Relaxed surfaces of LaYO3 (Pnma)

Miller indices refer to the conventional cell with roughly a = 6.1 Å, b = 8.6 Å, c = 5.9 Å. A slab's termination, or an adsorbate's site, needn't be the most stable one. Unless it was free, the lattice is the bulk crystal's, which may come from another functional.

A (100) slab (8 La, 24 O and 8 Y atoms), relaxed in RPBE:
40
Lattice="5.9475 0 0 0 8.6909 0 0 0 27.2476" pbc="T T F"
O 2.128 4.522 8.214
O 2.128 8.515 8.214
O 5.238 6.518 8.629
La 2.851 2.173 8.88
Y 0.12 4.463 9.109
La 2.997 6.518 9.093
Y 0.12 8.573 9.109
O 0.599 2.173 9.268
O 4.192 0.663 10.242
O 4.192 3.682 10.242
O 1.016 4.921 10.989
O 1.016 8.115 10.989
O 3.719 6.518 11.655
La 5.727 2.173 11.762
Y 2.941 4.383 12.048
Y 2.941 8.653 12.048
O 2.154 2.173 12.332
La 0.046 6.518 12.487
O 4.702 0.623 13.319
O 4.702 3.723 13.319
O 1.729 4.968 13.928
O 1.729 8.068 13.928
La 3.019 2.173 14.76
O 5.127 6.518 14.916
Y 5.915 0.037 15.2
Y 5.915 4.308 15.2
La 2.753 6.518 15.486
O 0.745 2.173 15.592
O 3.99 0.576 16.258
O 3.99 3.769 16.258
O 1.218 5.009 17.005
O 1.218 8.028 17.005
O 3.573 6.518 17.98
Y 3.094 0.118 18.138
Y 3.094 4.228 18.138
La 0.023 2.173 18.155
La 5.825 6.518 18.367
O 2.265 2.173 18.619
O 5.102 0.176 19.033
O 5.102 4.169 19.033

A (100) slab with H added as an adsorbate (1 H, 8 La, 24 O and 8 Y atoms, net moment 1 μB), relaxed in RPBE with the first 28 atoms held:
41
Lattice="5.9475 0 0 0 8.6909 0 0 0 27.2476" pbc="T T F"
O 2.128 4.522 6.964
O 2.128 8.515 6.964
O 5.238 6.518 7.379
La 2.851 2.173 7.63
La 2.997 6.518 7.843
Y 0.12 4.463 7.859
Y 0.12 8.573 7.859
O 0.599 2.173 8.018
O 4.192 0.663 8.992
O 4.192 3.682 8.992
O 1.016 4.921 9.739
O 1.016 8.115 9.739
O 3.719 6.518 10.405
La 5.727 2.173 10.512
Y 2.941 4.383 10.798
Y 2.941 8.653 10.798
O 2.154 2.173 11.082
La 0.046 6.518 11.237
O 4.702 0.623 12.069
O 4.702 3.723 12.069
O 1.729 4.968 12.678
O 1.729 8.068 12.678
La 3.019 2.173 13.51
O 5.127 6.518 13.666
Y 5.915 0.037 13.95
Y 5.915 4.308 13.95
La 2.753 6.518 14.236
O 0.745 2.173 14.342
O 4.018 0.611 15.053
O 4.031 3.74 15.11
O 1.165 4.998 15.783
O 1.196 8.103 15.775
O 3.659 6.502 16.575
La 0.005 2.039 16.777
Y 2.951 4.281 16.925
Y 3.067 0.076 16.957
La 5.872 6.648 17.161
O 2.206 2.158 17.305
O 5.092 0.183 17.782
O 4.997 4.066 18.041
H 5.045 4.025 19.011
